Relaxed structures from a DFT study of these cases:
- an In vacancy with added H near the interface of amorphous HfO2 on amorphous In2O3
- an In vacancy near the interface of amorphous HfO2 on amorphous In2O3

They can include metastable forms and reference structures, such as a clean host or a free molecule. Learned potentials proposed many of the starting structures, and made any amorphous part.

A periodic cell (Hf40In51O158, charge -2, net moment 1 μB), relaxed in r2SCAN:
249
Lattice="11 0 0 0 11 0 0 0 26.2338" pbc="T T T"
O 10.878 9.522 0
O 9.526 7.164 0.227
Hf 7.707 8.199 0.187
O 5.883 9.503 0.169
Hf 5.573 5.54 0.329
O 0.022 4.616 0.404
In 9.842 0.272 0.642
O 1.058 0.859 0.574
In 1.839 5.754 0.559
O 3.92 6.534 0.595
O 7.733 0.879 0.731
O 2.722 3.724 0.995
O 2.842 9.691 1.108
In 5.728 0.366 1.362
In 0.758 2.953 1.433
O 3.783 1.315 1.597
O 6.506 7.247 1.646
In 4.424 8.372 1.56
O 8.677 9.339 1.646
O 9.875 2.035 1.908
In 10.724 8.32 1.889
In 7.914 2.989 2.071
O 5.653 4.6 2.078
O 1.525 7.26 2.077
In 2.126 0.162 2.451
O 6.128 2.001 2.636
In 4.209 3.118 2.685
O 1.026 4.769 2.914
O 8.288 4.897 2.904
O 5.512 9.963 2.979
O 0.226 10.15 3.018
O 1.346 1.96 3.273
In 7.449 9.194 3.287
In 6.464 5.987 3.463
O 4.343 7.43 3.482
In 10.165 5.316 3.656
O 10.065 7.441 3.738
In 2.402 6.448 3.781
In 10.247 1.503 3.941
O 8.242 2.218 4.133
O 3.547 4.575 4.132
O 7.169 7.625 4.527
O 2.67 10.56 4.476
In 6.375 1.068 4.567
O 4.31 2.102 4.61
In 1.655 3.605 4.637
O 7.976 10.577 4.719
O 10.491 3.457 4.809
In 4.288 9.052 4.927
In 0.802 9.576 5.004
O 2.266 8.054 5.234
O 6.489 4.987 5.38
O 10.686 0.444 5.643
O 1.399 5.565 5.625
In 8.974 7.502 5.601
In 8.331 3.623 5.713
O 9.356 5.501 5.788
In 4.859 3.68 5.859
O 5.122 10.841 5.87
In 3.194 0.867 6.097
O 6.686 2.378 6.297
O 1.83 2.521 6.384
O 10.371 8.862 6.44
In 8.968 10.49 6.574
O 4.668 7.911 6.658
In 10.972 4.847 7.049
In 2.782 6.75 6.952
In 6.087 6.33 7.088
O 4.252 5.13 7.212
O 7.725 7.723 7.273
In 0.346 1.563 7.515
O 4.22 2.236 7.519
O 9.716 3.107 7.46
O 1.807 10.893 7.567
In 5.919 0.988 7.746
O 7.359 10.445 7.849
O 1.758 4.952 8.239
O 10.033 0.15 8.34
O 1.713 7.747 8.403
O 7.477 5.118 8.486
In 0.447 9.375 8.548
O 10.44 6.124 8.605
In 3.173 3.591 8.668
In 5.811 9.063 8.653
O 4.524 10.671 8.691
In 8.649 7.014 8.988
O 5.63 7.092 9.044
O 6.985 1.787 9.339
O 1.549 2.151 9.326
In 8.501 3.365 9.277
In 2.79 0.337 9.585
O 9.646 8.861 9.598
In 1.277 6.178 9.836
In 8.461 10.987 9.85
O 10.166 4.438 10.13
O 4.509 4.155 10.184
In 6.273 5.561 10.258
O 6.757 9.834 10.383
O 1.483 9.949 10.395
O 9.412 1.828 10.682
In 5.584 2.414 10.926
In 0.342 2.796 11.019
O 7.259 3.828 11.021
O 2.964 6.972 11.008
O 8.039 6.963 10.993
O 3.747 1.407 11.152
O 1.676 4.542 11.428
O 0.306 7.094 11.442
In 9.642 8.331 11.654
In 1.91 8.541 11.868
In 3.674 5.307 12.005
O 8.757 10.203 12.089
O 5.675 5.873 12.184
O 6.643 1.296 12.318
In 8.286 2.724 12.434
In 6.606 10.275 12.389
O 0.993 1.659 12.75
O 10.175 3.693 12.799
In 0.13 5.475 12.79
In 2.987 2.181 12.992
In 7.251 6.906 12.982
O 4.45 3.596 13.104
O 0.192 9.151 13.214
O 9.362 7.04 13.411
O 5.974 8.604 13.352
O 3.143 9.034 13.455
In 9.928 10.754 13.728
O 9.205 1.661 14.003
O 7.123 3.501 14.136
O 1.529 3.986 14.196
O 3.985 6.055 14.217
O 3.587 0.921 14.531
O 0.797 6.451 14.521
Hf 0.114 2.618 14.557
In 2.071 10.383 14.638
Hf 5.412 4.415 14.78
O 6.842 6.045 14.806
Hf 4.457 8.108 14.784
Hf 10.4 7.862 15.038
O 8.924 9.339 15.02
O 0.399 0.528 15.113
O 6.881 0.495 15.292
Hf 2.371 5.474 15.469
Hf 7.864 2.301 15.596
O 9.707 3.73 15.613
O 1.015 8.863 15.732
O 3.554 3.874 15.901
O 5.989 8.36 16.03
O 3.703 9.758 15.999
Hf 4.887 0.67 16.128
O 5.835 2.704 16.268
O 3.223 7.208 16.278
O 9.284 6.622 16.356
O 9.159 1.026 16.545
O 0.927 2.45 16.531
Hf 7.113 6.919 16.623
Hf 8.089 10.298 16.644
O 5.621 5.425 16.778
Hf 9.397 4.76 17.261
O 1.684 5.088 17.339
Hf 2.266 8.634 17.308
Hf 0.06 0.766 17.427
O 10.102 9.878 17.359
O 6.006 10.588 17.433
O 8 3.314 17.453
O 3.663 1.23 17.608
Hf 2.542 3.139 17.613
O 7.958 8.513 17.846
O 1.6 10.496 17.866
Hf 6.19 4.039 18.009
O 0.678 7.519 18.096
O 7.636 5.656 18.293
O 4.359 3.483 18.57
O 10.588 4.481 18.786
O 8.122 10.814 18.782
Hf 10.035 8.575 18.869
O 1.483 1.723 18.953
O 10.075 1.601 19.063
Hf 6.469 9.736 19.133
O 3.192 9.065 19.151
Hf 2.917 0.209 19.348
Hf 1.202 5.855 19.33
O 5.839 7.824 19.324
O 2.096 3.939 19.627
O 3.142 6.267 19.586
O 9.039 7.182 19.937
O 4.912 10.776 19.956
Hf 0.219 2.972 20.13
O 6.09 4.512 20.115
Hf 7.126 6.431 20.237
O 10.355 9.942 20.276
Hf 8.875 0.681 20.419
Hf 4.05 3.721 20.529
Hf 4.005 7.705 20.476
O 0.466 7.52 20.578
O 7.144 1.87 20.651
O 3.634 1.761 20.805
O 7.125 10.263 21.091
O 0.275 4.981 21.175
O 1.882 10.796 21.18
O 9.552 2.547 21.344
O 8.408 5.162 21.328
O 5.454 6.728 21.522
Hf 5.596 0.823 21.577
Hf 0.821 9.159 21.734
Hf 9.88 6.566 21.831
Hf 7.406 3.539 21.867
O 1.071 2.533 21.993
O 3.168 4.777 21.999
O 7.787 7.627 22.006
O 2.754 8.108 22.004
O 5.322 2.904 22.2
O 9.276 0.183 22.391
O 9.997 8.566 22.636
O 4.215 10.961 22.739
Hf 2.445 1.108 22.817
Hf 8.032 9.602 22.866
Hf 1.294 4.493 23.021
O 6.432 4.836 23.218
O 0.658 6.523 23.182
Hf 10.204 1.836 23.282
Hf 6.459 6.857 23.382
O 6.752 0.365 23.528
O 8.183 2.804 23.526
Hf 4.416 4.431 23.628
O 6.147 8.877 23.626
O 0.783 0.639 23.783
O 2.96 2.859 23.83
O 1.153 9.088 23.802
O 9.224 6.321 23.89
O 10.724 3.716 24.002
O 4.541 6.476 23.984
Hf 2.614 7.353 23.974
O 2.474 5.274 24.522
Hf 5.022 10.338 24.542
Hf 10.47 7.922 24.67
O 8.586 9.059 24.788
O 3.112 0.461 24.878
O 3.521 8.95 24.864
O 9.371 1.174 25.035
Hf 7.437 1.805 25.126
In 9.405 4.832 25.372
O 6.896 6.591 25.415
O 4.958 3.938 25.522
O 5.47 1.183 25.587
O 1.296 7.439 25.594
Hf 1.806 10.079 25.587
In 3.524 2.271 25.884
O 7.846 3.634 26.19

A periodic cell (Hf40In51O158, charge +4, net moment 1 μB), relaxed in r2SCAN:
249
Lattice="11 0 0 0 11 0 0 0 26.2338" pbc="T T T"
O 10.993 4.425 0.045
O 10.931 9.435 0.074
Hf 5.343 5.494 0.194
Hf 7.756 8.213 0.302
O 5.869 9.468 0.257
O 9.537 7.204 0.396
O 1.124 0.745 0.529
In 9.781 0.159 0.563
O 7.703 0.848 0.642
O 3.807 6.575 0.776
In 1.744 5.724 0.895
O 2.708 3.677 0.965
In 0.756 2.768 1.254
O 2.847 9.573 1.28
In 5.757 0.351 1.372
O 3.787 1.258 1.559
In 4.527 8.378 1.673
O 8.699 9.493 1.701
O 9.903 1.913 1.774
In 7.955 2.867 1.96
O 5.573 4.751 2.026
O 6.638 7.544 2.009
In 10.642 8.439 2.044
O 0.591 4.596 2.429
O 1.267 7.184 2.446
In 2.193 0.144 2.515
O 6.092 2.089 2.562
In 4.204 3.152 2.587
O 8.252 4.687 3.102
O 1.349 1.948 3.229
O 0.271 10.206 3.196
O 5.697 10.161 3.201
In 6.573 5.986 3.441
In 7.566 9.02 3.451
In 10.138 5.537 3.63
O 9.54 7.626 3.749
O 4.29 7.661 3.681
In 10.289 1.398 3.826
O 8.262 1.915 3.954
O 3.33 4.66 4.065
In 2.457 6.673 4.064
In 1.47 3.668 4.436
In 6.348 0.965 4.475
O 4.246 2.17 4.52
O 2.738 10.58 4.556
O 10.37 3.43 4.716
O 6.972 7.566 4.936
O 7.903 10.398 4.948
O 0.85 5.672 5.081
In 4.388 9.205 5.12
In 0.892 9.718 5.2
In 8.24 3.626 5.251
O 6.335 4.989 5.277
O 10.757 0.574 5.679
In 4.673 3.853 5.707
O 9.071 5.546 5.684
O 2.354 8.13 5.659
In 8.957 7.588 5.91
In 3.189 1.055 6.052
O 6.686 2.464 6.055
O 5.115 10.968 6.073
O 1.799 2.776 6.361
O 10.378 9.004 6.526
In 9.028 10.723 6.604
In 10.767 4.938 6.804
In 6.14 6.505 6.794
O 4.264 5.462 7.127
O 4.772 8.222 7.178
O 4.2 2.539 7.376
O 9.695 3.161 7.419
In 2.888 7.058 7.416
O 1.895 0.036 7.546
In 0.332 1.703 7.469
O 7.48 7.986 7.62
In 5.973 1.464 7.698
O 7.481 0.001 7.969
O 1.583 5.232 7.953
O 10.14 6.546 8.05
O 10.169 0.206 8.399
In 2.853 3.701 8.424
In 6.008 9.474 8.423
O 7.231 5.288 8.557
In 0.376 9.405 8.601
O 4.676 0.149 8.919
O 1.68 7.823 8.859
In 8.608 3.504 9.199
In 8.485 7.005 9.179
O 1.434 2.305 9.32
O 6.609 2.523 9.459
In 2.65 0.498 9.56
In 0.608 6.076 9.635
O 9.634 8.888 9.689
In 8.69 10.9 9.932
In 5.925 4.545 10.015
O 3.942 4.245 10.091
O 10.173 4.567 10.057
O 1.38 10.125 10.437
O 6.734 10.098 10.37
O 9.246 1.956 10.621
In 5.618 0.892 10.744
O 3.405 7.204 10.947
In 0.213 2.949 11.046
O 7.952 7.343 11.11
O 4.806 7.503 11.157
O 3.642 1.214 11.283
O 1.476 4.725 11.41
O 0.437 7.156 11.432
O 7.413 4.424 11.493
O 5.39 6.229 11.518
In 1.946 8.639 11.747
In 9.681 8.337 11.787
In 3.431 5.197 11.954
O 9.04 10.352 12.001
O 6.744 1.213 12.407
In 8.216 2.751 12.454
O 0.909 1.627 12.693
In 7.42 6.177 12.702
O 10.155 3.72 12.883
In 0.063 5.572 12.903
In 3.014 2.164 13.023
O 4.44 3.69 13.097
O 0.309 9.081 13.238
In 7.36 10.444 13.284
O 9.374 6.918 13.414
O 3.235 9.048 13.354
In 10.486 10.983 13.372
O 6.25 8.627 13.699
O 3.503 6.212 13.867
O 9.253 1.58 14
O 1.611 3.915 14.124
O 7.24 3.467 14.29
O 6.245 6.072 14.44
O 3.705 0.924 14.53
Hf 0.131 2.658 14.568
Hf 4.368 7.93 14.568
O 8.964 9.511 14.64
In 2.275 10.357 14.725
Hf 5.4 4.123 14.849
O 0.609 6.326 14.803
O 0.592 0.562 15.126
Hf 10.423 8.015 15.136
O 6.979 0.356 15.154
O 6.419 8.543 15.197
Hf 2.337 5.443 15.458
Hf 8.011 2.161 15.68
O 9.707 3.58 15.704
O 1.224 8.808 15.7
O 3.581 3.833 15.87
O 3.911 9.631 15.988
O 9.045 6.401 16.132
Hf 4.959 0.578 16.175
O 3.437 7.097 16.23
O 5.916 2.528 16.276
Hf 7.098 6.734 16.352
Hf 8.156 10.034 16.516
O 9.264 0.747 16.623
O 0.966 2.51 16.557
O 5.752 5.215 16.667
O 9.867 8.882 16.968
Hf 9.377 4.719 17.315
Hf 2.4 8.505 17.345
Hf 0.211 0.847 17.401
O 1.828 5.071 17.384
O 7.154 8.379 17.415
O 3.622 1.1 17.528
O 8.079 3.171 17.546
O 6.327 10.819 17.468
Hf 2.621 3.129 17.644
O 1.414 10.296 17.953
Hf 6.297 3.937 18.068
O 7.631 5.623 18.234
O 0.854 7.452 18.159
O 4.452 3.359 18.556
O 10.652 4.475 18.771
O 8.541 10.134 18.782
O 1.546 1.668 18.918
O 10.117 1.537 19.016
Hf 10.255 8.613 19.024
O 3.332 8.999 19.111
Hf 6.537 9.645 19.087
Hf 2.978 0.105 19.347
Hf 1.298 5.816 19.387
O 2.171 3.876 19.622
O 5.853 7.843 19.555
O 3.223 6.245 19.687
O 9.03 7.3 19.819
O 5.004 10.773 19.858
Hf 0.26 2.93 20.11
O 6.153 4.474 20.115
Hf 7.148 6.415 20.282
Hf 8.949 0.525 20.369
O 10.543 10.023 20.422
Hf 4.121 3.637 20.528
O 7.232 1.79 20.554
Hf 4.049 7.667 20.649
O 0.466 7.565 20.662
O 3.671 1.674 20.81
O 7.194 10.198 21.015
O 2.109 10.613 21.116
O 0.344 4.96 21.165
O 9.608 2.457 21.314
O 8.496 5.13 21.274
Hf 5.681 0.747 21.526
O 5.485 6.626 21.669
Hf 7.507 3.469 21.801
O 1.131 2.474 21.946
Hf 9.921 6.583 21.859
O 3.229 4.669 21.978
O 7.845 7.551 22.007
Hf 0.885 9.226 21.964
O 5.427 2.825 22.141
O 2.759 8.001 22.179
O 9.181 0.149 22.346
Hf 2.541 1.011 22.714
O 4.306 10.86 22.701
O 10.02 8.532 22.751
Hf 8.05 9.524 22.895
Hf 1.341 4.422 22.999
O 0.75 0.252 23.24
Hf 10.277 1.672 23.181
O 6.537 4.737 23.239
O 0.523 6.372 23.312
O 6.796 0.28 23.481
O 8.29 2.823 23.529
Hf 6.624 6.735 23.515
Hf 4.478 4.333 23.593
O 6.19 8.771 23.65
O 3.024 2.733 23.789
O 9.032 6.267 23.923
O 10.843 3.517 24.018
O 1.187 8.878 24.018
Hf 2.654 7.226 24.149
O 4.694 6.312 24.254
O 2.561 5.17 24.427
Hf 5.021 10.217 24.526
O 3.011 0.318 24.787
Hf 10.472 7.785 24.815
O 9.409 1.044 24.937
O 8.588 8.997 24.852
Hf 7.428 1.664 25.035
In 9.201 4.502 25.014
O 3.589 8.821 25.01
O 5.44 1.054 25.514
O 4.938 3.79 25.497
O 6.864 6.577 25.653
Hf 1.883 9.928 25.747
In 3.516 2.14 25.828
O 1.302 7.222 25.753
O 7.803 3.481 26.134

A periodic cell (Hf40In51O158, net moment 1 μB), relaxed in r2SCAN:
249
Lattice="11 0 0 0 11 0 0 0 26.2338" pbc="T T T"
O 9.509 7.115 0.24
Hf 5.755 5.37 0.329
Hf 7.667 8.12 0.26
O 5.768 9.383 0.307
O 10.996 4.503 0.428
In 1.863 5.577 0.467
O 4.011 6.279 0.469
O 0.945 0.857 0.59
In 9.768 0.21 0.741
O 7.686 0.886 0.792
O 2.713 3.605 0.99
O 2.678 9.749 1.041
In 4.007 8.195 1.247
In 5.711 0.249 1.479
In 0.714 2.865 1.487
O 3.792 1.247 1.644
O 6.653 6.961 1.598
O 8.618 9.3 1.711
In 10.814 8.205 1.821
O 1.692 7.189 1.909
O 9.799 1.939 2.107
In 7.85 2.869 2.11
O 5.763 4.42 2.096
In 2.063 0.146 2.459
In 4.254 3.04 2.699
O 8.428 4.774 2.699
O 6.142 1.886 2.798
O 1.097 4.682 2.897
O 0.249 10.001 2.991
O 4.241 7.602 3.244
O 1.29 1.889 3.329
In 6.736 5.83 3.381
In 7.514 9.224 3.447
O 5.672 10.177 3.353
In 10.206 5.085 3.63
O 10.216 7.235 3.634
In 2.413 6.443 3.715
O 3.63 4.591 4.08
In 10.12 1.57 4.175
O 8.177 2.371 4.489
O 7.294 7.496 4.515
O 2.687 10.618 4.501
In 1.823 3.51 4.624
In 6.361 0.988 4.743
O 4.212 2.116 4.724
In 4.202 9.074 4.786
O 8.078 10.585 4.906
O 10.736 3.418 4.982
In 0.836 9.616 4.986
O 2.2 8.039 5.154
O 6.455 5.042 5.378
O 1.462 5.523 5.545
In 9.29 7.393 5.495
O 9.243 5.355 5.627
O 10.7 0.405 5.759
In 4.849 3.773 5.819
O 5.089 10.729 6.109
In 3.239 0.843 6.194
In 8.024 3.6 6.237
O 4.505 7.667 6.323
O 6.356 2.255 6.522
O 1.973 2.579 6.545
O 10.547 8.803 6.462
In 6.284 6.806 6.611
In 10.923 4.707 6.805
In 8.978 10.261 6.774
In 2.735 6.616 6.89
O 7.98 8.021 6.983
O 4.14 4.933 7.333
In 0.348 1.529 7.541
O 9.767 3.041 7.604
O 1.883 10.85 7.582
In 5.86 0.593 7.992
O 3.984 1.628 8.162
O 7.365 4.503 8.154
O 1.47 4.946 8.228
O 9.784 5.896 8.32
O 7.581 10.399 8.291
O 1.812 7.665 8.417
O 10.175 0.038 8.496
In 2.961 3.514 8.531
In 0.643 9.384 8.488
O 6.198 6.97 8.79
In 8.386 7.392 8.903
O 1.415 2.147 9.374
In 9.011 4.071 9.401
In 0.55 6.346 9.493
O 10.179 8.296 9.541
In 2.813 0.413 9.568
In 5.97 4.955 9.608
O 4.782 10.279 9.571
O 6.726 1.554 9.693
In 8.566 0.465 9.869
O 4.182 4.189 10.103
In 5.384 8.284 10.253
O 1.513 9.999 10.396
O 9.393 2.258 10.629
O 10.598 4.779 10.596
O 3.515 7.331 10.864
O 7.847 7.769 10.926
In 5.42 0.773 11.139
In 0.435 2.882 11.089
O 7.612 4.587 11.139
O 3.482 1.276 11.407
O 5.565 6.349 11.433
O 0.761 7.094 11.465
In 9.828 8.385 11.588
In 2.099 8.651 11.82
O 9.012 10.396 11.762
O 1.942 4.255 11.884
In 3.738 5.323 11.861
O 5.485 9.582 11.936
O 6.9 1.211 12.447
In 8.224 2.894 12.408
In 7.467 6.335 12.475
In 0.167 5.459 12.689
O 0.878 1.607 12.753
O 10.163 3.699 13.009
In 2.917 2.478 13.072
O 4.579 3.734 13.081
O 9.444 6.95 13.144
O 0.189 9.137 13.131
In 10.473 0.081 13.195
O 5.942 9.022 13.234
In 7.474 10.491 13.409
O 3.137 9.066 13.527
O 9.149 1.551 13.963
O 3.901 6.134 14.05
O 7.195 3.581 14.171
O 1.573 3.838 14.392
O 6.632 6.196 14.383
O 0.742 6.415 14.504
O 3.6 1.103 14.58
Hf 0.042 2.635 14.654
Hf 4.465 8.103 14.747
O 8.826 9.409 14.738
Hf 5.407 4.423 14.752
In 2.204 10.497 14.771
Hf 10.449 7.964 14.884
O 0.433 0.539 15.103
O 6.88 0.457 15.221
Hf 2.365 5.509 15.434
Hf 7.893 2.311 15.624
O 1.088 8.836 15.631
O 9.627 3.669 15.684
O 6.163 8.501 15.736
O 3.617 3.972 15.913
O 3.807 9.796 16.024
O 9.248 6.593 16.112
Hf 4.883 0.692 16.168
O 5.867 2.696 16.243
O 3.288 7.238 16.249
Hf 7.197 6.954 16.347
O 9.104 0.997 16.615
O 0.843 2.436 16.635
O 5.744 5.5 16.601
Hf 8.122 10.218 16.585
O 10.117 9.743 17.131
Hf 9.355 4.812 17.277
O 1.664 5.11 17.295
Hf 2.205 8.58 17.323
Hf 0.033 0.738 17.443
O 7.98 3.33 17.498
O 6.183 10.73 17.473
O 3.661 1.249 17.622
Hf 2.519 3.163 17.607
O 7.907 8.434 17.666
O 1.607 10.483 17.779
Hf 6.183 4.113 17.944
O 0.612 7.532 18.078
O 7.636 5.737 18.181
O 4.352 3.549 18.513
O 10.557 4.487 18.768
Hf 9.944 8.668 18.854
O 8.369 10.455 18.869
O 1.464 1.674 18.977
O 10.038 1.573 19.076
O 3.144 9.062 19.128
Hf 6.501 9.721 19.14
Hf 1.163 5.854 19.322
O 5.818 7.864 19.3
Hf 2.9 0.185 19.352
O 3.096 6.301 19.53
O 2.08 3.923 19.577
O 8.983 7.267 19.91
O 4.917 10.733 19.942
O 6.119 4.505 20.035
Hf 0.199 2.948 20.124
Hf 7.112 6.434 20.197
O 10.483 9.967 20.259
Hf 8.889 0.638 20.471
Hf 4.07 3.692 20.493
Hf 3.983 7.708 20.454
O 7.165 1.82 20.625
O 0.433 7.476 20.566
O 3.648 1.734 20.767
O 0.256 4.936 21.145
O 7.124 10.257 21.1
O 1.915 10.762 21.197
O 8.409 5.154 21.256
O 9.547 2.517 21.372
O 5.437 6.7 21.442
Hf 5.593 0.797 21.572
Hf 0.823 9.115 21.717
Hf 7.428 3.518 21.842
Hf 9.864 6.551 21.822
O 3.157 4.718 21.944
O 1.057 2.485 21.978
O 7.758 7.596 22.02
O 2.745 8.107 21.989
O 5.344 2.888 22.136
O 9.282 0.142 22.416
O 9.978 8.54 22.621
Hf 2.439 1.089 22.81
O 4.22 10.951 22.757
Hf 8.006 9.569 22.909
Hf 1.281 4.454 22.981
O 0.686 6.497 23.099
O 6.421 4.83 23.157
Hf 10.177 1.814 23.333
Hf 6.379 6.851 23.349
O 8.153 2.768 23.527
O 6.738 0.347 23.558
Hf 4.404 4.402 23.595
O 6.095 8.871 23.627
O 0.784 0.623 23.843
O 2.982 2.822 23.793
O 1.12 9.058 23.804
O 9.281 6.265 23.886
O 4.463 6.463 23.854
O 10.72 3.691 23.994
Hf 2.558 7.32 23.959
O 2.463 5.213 24.487
Hf 4.981 10.304 24.573
Hf 10.43 7.881 24.671
O 8.531 8.993 24.806
O 3.107 0.458 24.871
O 3.457 8.903 24.942
O 9.333 1.163 25.098
Hf 7.395 1.782 25.142
O 6.869 6.576 25.343
O 5.012 3.832 25.45
In 9.395 4.802 25.404
Hf 1.681 10.172 25.51
O 1.214 7.289 25.559
O 5.47 1.073 25.663
In 3.571 2.231 25.885
O 7.756 3.656 26.187
O 10.821 9.486 26.227

A periodic cell (Hf40In51O158, charge -2, net moment 1 μB), relaxed in r2SCAN:
249
Lattice="11 0 0 0 11 0 0 0 26.2338" pbc="T T T"
O 10.872 9.491 0.009
O 9.53 7.133 0.239
Hf 7.713 8.133 0.201
O 5.878 9.447 0.178
Hf 5.638 5.437 0.34
O 0.011 4.574 0.409
In 1.86 5.684 0.5
O 3.963 6.425 0.532
O 1.04 0.835 0.588
In 9.83 0.234 0.676
O 7.719 0.86 0.761
O 2.711 3.674 1.008
O 2.824 9.662 1.11
In 5.715 0.302 1.39
In 0.745 2.923 1.449
In 4.388 8.279 1.46
O 3.78 1.28 1.636
O 6.508 7.137 1.613
O 8.651 9.305 1.67
In 10.751 8.278 1.88
O 9.847 2.006 1.954
O 1.543 7.188 2.012
In 7.864 2.915 2.093
O 5.662 4.483 2.101
In 2.097 0.143 2.451
O 6.132 1.872 2.73
In 4.23 3.024 2.772
O 8.281 4.844 2.83
O 0.996 4.713 2.945
O 5.459 9.848 2.96
O 0.231 10.112 3.028
O 1.318 1.94 3.293
In 7.427 9.193 3.319
In 6.485 5.919 3.44
O 4.293 7.333 3.386
In 10.118 5.26 3.637
In 2.356 6.393 3.743
O 10.118 7.386 3.711
In 10.223 1.539 3.989
O 8.219 2.244 4.228
O 3.541 4.487 4.179
O 7.218 7.55 4.471
O 2.677 10.629 4.509
In 6.402 1.063 4.739
In 1.634 3.573 4.677
In 4.191 9.044 4.699
O 4.407 2.038 4.757
O 7.949 10.545 4.798
O 10.486 3.462 4.917
In 0.819 9.66 5.037
O 2.23 8.065 5.149
O 6.457 4.964 5.4
O 1.393 5.582 5.597
In 9.068 7.557 5.551
O 10.654 0.509 5.697
O 9.247 5.524 5.705
In 8.313 3.61 5.838
O 5.155 10.623 5.924
In 4.806 3.715 5.962
In 3.307 0.825 6.256
O 6.699 2.367 6.448
O 1.905 2.485 6.389
O 4.651 7.911 6.436
O 10.397 8.953 6.442
In 8.954 10.529 6.666
In 2.737 6.779 6.903
In 10.88 4.993 6.998
In 6.135 6.432 6.965
O 7.712 8.085 7.06
O 4.27 5.272 7.269
In 0.371 1.664 7.53
O 4.229 2.376 7.635
O 9.704 3.279 7.603
O 1.847 10.939 7.619
In 5.685 9.343 7.723
O 7.386 10.729 8.041
In 6.021 1.368 8.217
O 1.673 4.991 8.198
O 10.265 6.524 8.267
O 1.737 7.844 8.346
O 10.097 0.243 8.378
O 7.438 5.399 8.529
In 0.471 9.459 8.567
O 4.583 10.851 8.65
In 3.11 3.688 8.803
O 5.881 7.583 8.825
In 8.49 7.367 8.893
O 1.55 2.191 9.343
O 6.901 2.601 9.536
In 8.655 3.846 9.504
In 0.941 6.277 9.64
In 2.85 0.408 9.66
O 9.59 9.073 9.685
In 8.641 0.085 10.006
In 6.042 5.968 10.089
O 4.522 4.396 10.186
O 10.492 4.588 10.361
O 1.534 9.993 10.415
O 9.394 1.986 10.694
O 6.603 10.995 10.694
O 2.728 6.831 10.858
O 7.942 7.149 10.917
O 3.732 1.648 11.129
In 0.386 2.753 11.076
In 5.549 2.762 11.175
O 0.196 7.179 11.346
O 7.465 4.385 11.418
O 1.879 4.222 11.741
In 9.491 8.329 11.736
In 1.887 8.478 11.81
In 3.642 5.388 12.017
O 5.491 6.36 12.003
O 8.751 10.277 12.153
O 6.721 1.608 12.432
In 8.415 2.836 12.491
In 0.105 5.444 12.549
O 0.918 1.506 12.783
In 7.427 6.085 12.775
In 6.739 10.618 12.897
In 2.884 2.361 13.006
O 10.27 3.663 12.992
O 4.62 3.602 13.052
O 0.096 9.016 13.199
O 9.337 6.811 13.334
O 3.032 8.796 13.488
O 5.8 8.993 13.487
In 10.052 10.742 13.742
O 9.194 1.605 14.032
O 3.901 5.907 14.161
O 1.671 3.741 14.341
O 7.244 3.737 14.283
O 3.609 0.94 14.441
O 0.78 6.288 14.4
Hf 0.139 2.543 14.631
O 6.467 6.306 14.633
In 2.16 10.322 14.599
Hf 4.652 7.947 14.653
Hf 5.351 4.374 14.863
Hf 10.428 7.756 14.933
O 8.949 9.259 14.974
O 6.89 0.416 15.106
O 0.466 0.444 15.172
Hf 2.33 5.437 15.459
Hf 7.881 2.27 15.599
O 9.72 3.621 15.694
O 1.013 8.745 15.688
O 3.604 3.873 15.971
O 3.711 9.745 15.992
Hf 4.853 0.585 16.082
O 5.857 2.614 16.236
O 9.248 6.509 16.241
O 3.247 7.12 16.249
O 5.921 8.323 16.187
O 9.135 0.967 16.56
O 0.912 2.38 16.617
Hf 7.131 6.895 16.562
Hf 8.135 10.213 16.603
O 5.721 5.349 16.748
Hf 2.311 8.568 17.238
Hf 9.391 4.712 17.287
O 1.649 5.025 17.334
O 10.118 9.818 17.328
O 6.13 10.664 17.39
Hf 0.069 0.693 17.466
O 8.009 3.238 17.495
O 3.642 1.17 17.563
Hf 2.549 3.085 17.626
O 7.988 8.438 17.787
O 1.592 10.411 17.888
Hf 6.222 3.971 18.031
O 0.69 7.471 18.092
O 7.649 5.628 18.279
O 4.387 3.401 18.574
O 10.58 4.446 18.815
O 8.206 10.663 18.818
Hf 10.061 8.55 18.868
O 1.491 1.646 18.996
O 10.068 1.558 19.08
O 3.237 9.001 19.112
Hf 6.48 9.711 19.093
Hf 2.918 0.142 19.336
Hf 1.21 5.811 19.317
O 5.869 7.81 19.345
O 2.105 3.881 19.615
O 3.159 6.197 19.581
O 9.047 7.169 19.938
O 4.933 10.769 19.904
Hf 0.223 2.923 20.138
O 6.113 4.463 20.105
Hf 7.144 6.397 20.226
O 10.41 9.91 20.283
Hf 8.883 0.625 20.436
Hf 4.061 3.674 20.526
Hf 4.017 7.651 20.456
O 7.16 1.822 20.647
O 0.476 7.468 20.574
O 3.643 1.714 20.812
O 7.108 10.219 21.09
O 0.287 4.929 21.182
O 1.918 10.735 21.187
O 8.421 5.121 21.321
O 9.558 2.5 21.366
O 5.463 6.661 21.498
Hf 5.591 0.783 21.556
Hf 0.835 9.108 21.728
Hf 9.894 6.522 21.828
Hf 7.424 3.496 21.869
O 1.074 2.477 22
O 3.165 4.715 21.996
O 7.79 7.577 22.017
O 2.773 8.067 21.99
O 5.336 2.863 22.188
O 9.275 0.131 22.404
O 10.002 8.519 22.634
O 4.23 10.922 22.742
Hf 2.453 1.062 22.818
Hf 8.023 9.551 22.871
Hf 1.297 4.443 23.017
O 6.439 4.791 23.216
O 0.681 6.486 23.163
Hf 10.207 1.785 23.3
Hf 6.438 6.816 23.368
O 8.185 2.764 23.542
O 6.759 0.323 23.555
Hf 4.421 4.382 23.621
O 6.135 8.835 23.621
O 0.791 0.594 23.803
O 2.969 2.81 23.832
O 1.159 9.05 23.797
O 9.264 6.265 23.898
O 4.521 6.434 23.931
O 10.732 3.663 24.01
Hf 2.613 7.314 23.958
O 2.473 5.227 24.521
Hf 5.024 10.299 24.548
Hf 10.469 7.875 24.667
O 8.577 9.001 24.789
O 3.119 0.423 24.889
O 3.518 8.905 24.879
O 9.365 1.137 25.063
Hf 7.426 1.757 25.132
In 9.396 4.768 25.372
O 6.899 6.538 25.391
O 4.965 3.873 25.508
O 5.465 1.128 25.621
O 1.292 7.395 25.579
Hf 1.795 10.048 25.575
In 3.524 2.236 25.902
O 7.801 3.61 26.199
